Relaxed structures: GaAs0.4375P0.5625/AlAs on AlAs(001)

Each layer is strained to the substrate's lattice, and an alloy is one quasirandom cell.

A superlattice of the two layers (Al24As33Ga24P15), relaxed in r2SCAN:
96
Lattice="8.0115 0 0 0 8.0115 0 0 0 33.2122" pbc="T T T"
Ga 7.967 0.002 0.679
Ga 0.001 4.004 0.717
Ga 4.005 4.017 0.698
Ga 4.047 7.999 0.661
P 2.011 4.012 2.038
P 6.001 4.012 2.016
As 2.009 8.007 2.036
P 5.999 8.006 2.016
Ga 5.967 2.006 3.319
Ga 6.005 6.006 3.344
Ga 2.049 2.049 3.385
Ga 2.005 5.966 3.409
P 4.033 2.011 4.701
As 7.989 2.009 4.715
P 4.03 6.001 4.694
P 7.987 6.001 4.694
Ga 4.063 4.011 6.02
Ga 4.056 8.007 6.008
Ga 7.954 4.062 6.066
Ga 7.961 7.955 6.057
As 2.017 4.022 7.398
P 5.993 4.022 7.404
As 2.018 7.995 7.397
P 5.993 7.995 7.402
Ga 6.005 2.009 8.7
Ga 5.958 6.002 8.748
Ga 2.005 2.002 8.779
Ga 2.058 6.009 8.828
P 4.032 6.002 10.15
As 7.99 6.002 10.149
As 4.029 2.01 10.151
As 7.987 2.01 10.15
Ga 4.02 4.058 11.531
Ga 4.062 7.959 11.496
Ga 7.953 8.009 11.543
Ga 7.999 4.009 11.579
P 2.019 4.022 12.862
P 5.993 4.02 12.886
As 2.018 7.998 12.863
P 5.991 7.997 12.888
Ga 2.059 2.05 14.198
Ga 5.954 2.006 14.181
Ga 2.005 5.964 14.248
Ga 6.005 6.005 14.231
As 8.008 2.011 15.549
P 4.011 2.012 15.566
P 4.01 6 15.568
P 8.007 5.999 15.563
Al 4.015 4.009 16.889
Al 8.003 4.046 16.919
Al 0.002 7.97 16.902
Al 4.004 8.009 16.872
As 2.011 4.012 18.308
As 6 4.013 18.326
As 2.011 8.005 18.305
As 6.001 8.005 18.303
Al 2.003 2.002 19.718
Al 6.008 1.998 19.723
Al 2.012 6.009 19.732
Al 6 6.013 19.736
As 0.001 2.001 21.14
As 4.005 2.001 21.142
As 0.001 6.01 21.143
As 4.005 6.01 21.158
Al 0.001 0.001 22.562
Al 4.005 0.003 22.568
Al 0 4.005 22.56
Al 4.006 4.002 22.566
As 2.002 0.001 23.982
As 6.01 0.001 23.982
As 2.002 4.005 23.982
As 6.01 4.005 23.981
Al 2.002 2.002 25.4
Al 6.009 2.003 25.401
Al 2.003 6.01 25.399
Al 6.009 6.009 25.4
As 0.001 2.001 26.817
As 4.005 2.001 26.819
As 0.001 6.01 26.818
As 4.005 6.01 26.818
Al -0.001 0.001 28.239
Al 4.006 0 28.241
Al 0.004 4.004 28.231
Al 4.002 4.006 28.234
As 6.01 4.004 29.64
As 2.001 0.002 29.659
As 6.01 0.002 29.661
As 2.001 4.004 29.657
Al 2.003 2.003 31.082
Al 6.008 2.015 31.071
Al 1.995 6.008 31.073
Al 6.016 5.997 31.062
As 4.01 2.012 32.486
As 8.006 2.013 32.489
As 4.011 5.998 32.465
As 8.006 5.999 32.49
